Relaxed structures: In0.125Al0.6875Ga0.1875As/In0.0625Al0.625Ga0.3125As on In0.5625Al0.4375P(001)

Each layer is strained to the substrate's lattice, and an alloy is one quasirandom cell.

Bulk In0.125Al0.6875Ga0.1875As, strained in its (001) plane (11 Al, 16 As, 3 Ga and 2 In atoms), relaxed in r2SCAN+rVV10:
32
Lattice="8.0624 0 0 0 8.0624 0 0 0 11.4545" pbc="T T T"
In 4.053 4.044 0.692
Al 8.045 4.048 0.692
Al 4.046 8.046 0.692
Al 8.046 8.048 0.693
As 6.045 -0.001 2.148
As 1.921 4.123 2.146
As 2.016 7.966 2.062
As 6.147 4.029 2.235
In 2.002 1.995 3.605
Al 6.061 2 3.606
Ga 2.003 6.062 3.604
Al 6.061 6.061 3.6
As 4.033 6.05 5.013
As 8.06 6.061 5.034
As 4.124 2.012 5.097
As 7.965 2.009 5.122
Ga 4.043 4.049 6.468
Al 8.05 4.053 6.466
Al 4.043 8.046 6.468
Al 8.051 8.047 6.465
As 2.004 0.005 7.852
As 2.013 4.03 7.876
As 6.051 4.042 7.897
As 6.059 8.051 7.872
Al 2.001 2.002 9.288
Al 6.063 2.001 9.285
Ga 1.999 6.061 9.278
Al 6.06 6.06 9.277
As 4.042 6.142 10.631
As 4.032 1.918 10.654
As 0 2.018 10.739
As 8.046 6.047 10.714

Bulk In0.0625Al0.625Ga0.3125As, strained in its (001) plane (In0.0625Al0.625Ga0.3125As), relaxed in r2SCAN+rVV10:
{"group": "Pm", "cell": {"a": 8.062, "b": 8.062, "c": 11.346, "beta": 90.0}, "sites": [["Al", "1a", 0.2499, 0, 0.8125], ["Al", "1a", 0.7495, 0, 0.3126], ["Al", "1a", 0.7502, 0, 0.8123], ["Al", "1b", 0.7504, 0.5, 0.8125], ["Al", "2c", 0.5018, 0.2481, 0.0605], ["Al", "2c", 0.9981, 0.2483, 0.5648], ["Al", "2c", 0.9982, 0.2481, 0.0606], ["As", "1a", 0.5, 0, 0.1872], ["As", "1a", 0.5014, 0, 0.6897], ["As", "1a", 0.9986, 0, 0.6894], ["As", "1a", 0.9999, 0, 0.1876], ["As", "1b", 0.5003, 0.5, 0.6876], ["As", "1b", 0.5117, 0.5, 0.1798], ["As", "1b", 0.9883, 0.5, 0.18], ["As", "1b", 0.9999, 0.5, 0.6874], ["As", "2c", 0.2497, 0.2388, 0.4447], ["As", "2c", 0.2501, 0.2498, 0.9377], ["As", "2c", 0.7499, 0.2484, 0.9355], ["As", "2c", 0.7502, 0.2499, 0.4376], ["Ga", "1a", 0.2504, 0, 0.3129], ["Ga", "1b", 0.2502, 0.5, 0.8124], ["Ga", "1b", 0.7496, 0.5, 0.3126], ["Ga", "2c", 0.5017, 0.2483, 0.5643], ["In", "1b", 0.2503, 0.5, 0.3123]]}

A superlattice of the two layers (31 Al, 48 As, 11 Ga and 6 In atoms), relaxed in r2SCAN:
96
Lattice="8.0624 0 0 0 8.0624 0 0 0 34.2005" pbc="T T T"
In 4.076 4.077 0.729
Al 8.018 4.075 0.736
Al 4.071 8.018 0.734
Al 8.021 8.023 0.741
As 2.018 7.958 2.073
As 1.922 4.13 2.155
As 6.044 8.036 2.213
As 6.146 4.049 2.296
In 2.004 1.994 3.609
Al 6.061 1.998 3.634
Ga 2.003 6.06 3.626
Al 6.061 6.059 3.669
As 4.023 6.049 5.048
As 4.12 2.011 5.112
As 7.973 2.008 5.137
As 0.009 6.06 5.071
Ga 4.039 4.043 6.487
Al 8.055 4.047 6.485
Al 4.04 8.049 6.488
Al 8.056 8.051 6.486
As 2.006 0.006 7.869
As 2.013 4.026 7.892
As 6.052 4.04 7.908
As 6.059 8.052 7.883
Al 2.003 2.002 9.295
Al 6.064 2.001 9.291
Ga 2.002 6.059 9.287
Al 6.061 6.059 9.285
As 4.044 6.139 10.638
As 4.032 1.919 10.652
As 0.004 2.019 10.735
As 8.048 6.045 10.717
Al 8.05 4.043 12.142
Al 4.045 8.051 12.139
Al 8.051 8.052 12.135
In 4.05 4.039 12.15
As 2.016 7.974 13.508
As 6.05 0.011 13.575
As 1.917 4.119 13.605
As 6.153 4.015 13.674
Ga 1.997 6.07 15.046
Al 6.063 6.067 14.997
In 1.998 1.989 15.068
Al 6.067 1.992 15.054
As 4.058 6.052 16.411
As 4.135 2.011 16.546
As 8.031 6.072 16.451
As 7.959 1.997 16.588
Al 4.069 4.07 17.872
Al 8.024 4.073 17.884
Al 4.07 8.024 17.883
Al 8.025 8.025 17.926
As 2.018 4.136 19.204
As 2.026 7.961 19.223
As 6.043 4.058 19.339
As 6.036 8.036 19.36
In 2.019 2.024 20.707
Ga 6.043 2.022 20.738
Ga 2.019 6.042 20.73
Al 6.043 6.039 20.778
As 4.115 2.014 22.225
As 7.979 2.013 22.22
As 0.009 6.048 22.16
As 4.021 6.046 22.166
Ga 4.039 4.04 23.585
Ga 8.053 4.04 23.584
Al 4.04 8.051 23.59
Al 8.052 8.051 23.589
As 2.016 0.001 24.979
As 2.017 4.032 24.979
As 6.044 4.042 24.997
As 6.046 8.052 24.997
Ga 2.017 2.02 26.387
Al 6.043 2.018 26.387
Al 2.019 6.046 26.389
Al 6.043 6.045 26.386
As 4.03 2.02 27.807
As 8.061 2.027 27.791
As 4.043 6.043 27.789
As 8.051 6.035 27.771
Al 4.042 4.041 29.207
Al 8.05 4.041 29.199
Al 4.043 8.053 29.194
Al 8.051 8.053 29.155
As 1.995 7.979 30.527
As 6.07 0.009 30.59
As 6.05 4.019 30.632
As 2.011 4.119 30.568
Ga 6.069 1.996 32.049
Ga 1.991 6.068 32.038
Al 6.064 6.063 31.998
In 1.99 2.001 32.065
As 4.052 6.149 33.37
As 4.131 1.917 33.51
As 8.031 6.051 33.466
As 7.961 2.016 33.606
